Relaxed structures: P42/mnm SnO2(110) on I4/mmm Na2HgO2(001)

1 cell of SnO2(110) on 2 of Na2HgO2(001), with [001] along [010]; the film is strained by +4.5% and −0.3% in the plane and −1.3% along its normal. The learned potential PET-MAD placed the film on the substrate, for up to three pairs of terminations. DFT then relaxed up to 6 Å on each side of the interface, with the rest of the substrate held and the rest of the film rigid, and the same atoms of each slab alone.

The interface (6 Hg, 12 Na, 36 O and 12 Sn atoms), relaxed in r2SCAN+rVV10:
66
Lattice="3.349 0 0 0 6.698 0 0 0 53.76" pbc="T T F"
Na 1.682 1.675 7.344
Na 1.682 5.024 7.344
O 0.01 -0.001 7.664
O 0.01 3.348 7.664
Hg 0.006 0.002 9.657
Hg 0.006 3.352 9.657
O 3.346 -0.001 11.639
O 3.346 3.348 11.639
Na 1.675 1.675 12.001
Na 1.675 5.024 12.001
Na 0 0 13.926
Na 0 3.349 13.926
O 1.675 1.675 14.296
O 1.675 5.024 14.296
Hg 1.675 1.675 16.291
Hg 1.675 5.024 16.291
O 1.675 1.675 18.286
O 1.675 5.024 18.286
Na 0 0 18.657
Na 0 3.349 18.657
Na 1.679 1.659 20.61
Na 1.678 5.042 20.611
O 0.004 3.351 20.868
O 0.004 0.002 21.098
Hg 0.003 3.347 22.836
Hg 0.004 6.696 23.096
O 0.002 3.343 24.78
O 0.004 6.692 25.078
Na 1.677 1.8 25.44
Na 1.677 4.887 25.439
O 1.673 3.345 27.273
O 3.346 1.246 28.398
Sn 3.347 3.344 28.443
O 3.346 5.443 28.398
Sn 1.671 6.693 28.636
O 1.672 3.345 29.831
O 1.671 6.693 30.62
O 3.346 2.041 31.878
Sn 1.671 3.345 31.856
O 3.346 4.649 31.879
Sn 3.346 6.694 31.923
O 1.671 6.694 33.149
O 1.671 3.343 33.909
O 3.344 1.284 35.188
Sn 3.346 3.344 35.187
O 3.344 5.405 35.185
Sn 1.67 6.694 35.187
O 1.671 3.345 36.464
O 1.671 6.692 37.224
O 3.344 2.056 38.5
Sn 1.67 3.345 38.502
O 3.344 4.633 38.503
Sn 3.346 6.693 38.502
O 1.671 6.694 39.779
O 1.671 3.343 40.539
O 3.345 1.298 41.799
Sn 3.345 3.342 41.762
O 3.345 5.386 41.798
Sn 1.67 6.691 41.845
O 1.671 3.344 43.057
O 1.671 6.688 43.87
Sn 1.668 3.34 45.042
O 3.344 2.106 45.29
O 3.343 4.573 45.291
Sn 3.342 6.689 45.308
O 1.667 6.695 46.425

The strained slab of P42/mnm SnO2(110) alone (24 O and 12 Sn atoms), relaxed in r2SCAN+rVV10:
36
Lattice="3.349 0 0 0 6.698 0 0 0 33.6" pbc="T T F"
O 1.67 3.345 7.22
Sn 3.345 3.345 8.339
O 3.345 1.232 8.372
O 3.346 5.457 8.372
Sn 1.671 6.694 8.608
O 1.672 3.345 9.78
O 1.672 6.694 10.583
O 3.347 2.039 11.844
Sn 1.672 3.345 11.798
O 3.347 4.653 11.845
Sn 3.347 6.695 11.882
O 1.672 6.696 13.105
O 1.672 3.345 13.865
O 3.345 1.286 15.144
Sn 3.347 3.346 15.143
O 3.345 5.407 15.141
Sn 1.671 6.696 15.143
O 1.672 3.347 16.42
O 1.672 6.694 17.18
O 3.345 2.058 18.456
Sn 1.671 3.346 18.458
O 3.345 4.635 18.459
Sn 3.347 6.695 18.458
O 1.672 6.696 19.735
O 1.672 3.345 20.495
Sn 3.346 3.344 21.718
O 3.346 1.3 21.755
O 3.346 5.388 21.754
Sn 1.671 6.693 21.801
O 1.672 3.346 23.014
O 1.672 6.69 23.826
Sn 1.669 3.342 24.998
O 3.345 2.108 25.246
O 3.344 4.575 25.247
Sn 3.343 6.691 25.264
O 1.668 6.697 26.381
